Relaxed point defects in Nb2Mo2C3 (C2/m)

Each is one defect in a periodic cell, named by the atoms that it adds and removes. Nearby atoms may have rearranged, and its site needn't be the most stable one. Unless it was free, the lattice is the bulk crystal's, which may come from another functional.

One interstitial H atom (C18HMo12Nb12), relaxed in r2SCAN with the lattice free:
43
Lattice="6.4123 4.675 -5.2007 -10.37 0.0001 -0.071 -6.4122 4.6752 5.2007" pbc="T T T"
Nb -0.209 4.647 -4.579
C 3.518 4.657 -3.939
Mo 2.22 3.119 -3.35
Mo -2.957 4.651 -3.391
Mo 2.24 6.207 -3.365
H 0.613 4.359 -2.629
Mo -0.995 3.119 -1.908
Mo -6.187 4.651 -1.937
Mo -1.014 6.207 -1.893
C -7.473 3.094 -1.353
C -7.478 6.209 -1.369
C -2.29 1.541 -1.327
C -2.293 4.657 -1.319
C -2.292 7.762 -1.32
Nb -8.936 4.647 -0.75
Nb -8.943 7.769 -0.756
Nb -8.936 1.527 -0.734
Nb -3.749 3.095 -0.73
Nb -3.756 6.213 -0.718
C -5.181 1.536 -0.057
C -5.189 7.77 -0.056
C 0.002 3.095 -0.001
C -5.185 4.651 -0.045
C -0.006 6.211 0
C -0.002 9.326 -0.012
Nb -6.614 3.094 0.628
Nb -6.621 6.203 0.605
Nb -1.431 1.537 0.661
Nb -1.434 4.652 0.672
Nb -1.439 7.77 0.673
C -8.079 1.534 1.24
C -8.084 7.769 1.225
C -2.895 3.087 1.263
C -8.06 4.651 1.251
C -2.897 6.216 1.27
Mo -9.35 3.094 1.809
Mo -4.158 4.648 1.835
Mo -9.344 6.214 1.804
Mo -12.619 3.094 3.263
Mo -7.441 4.648 3.309
Mo -12.626 6.214 3.268
C -13.91 4.652 3.822
Nb -10.166 4.653 4.471
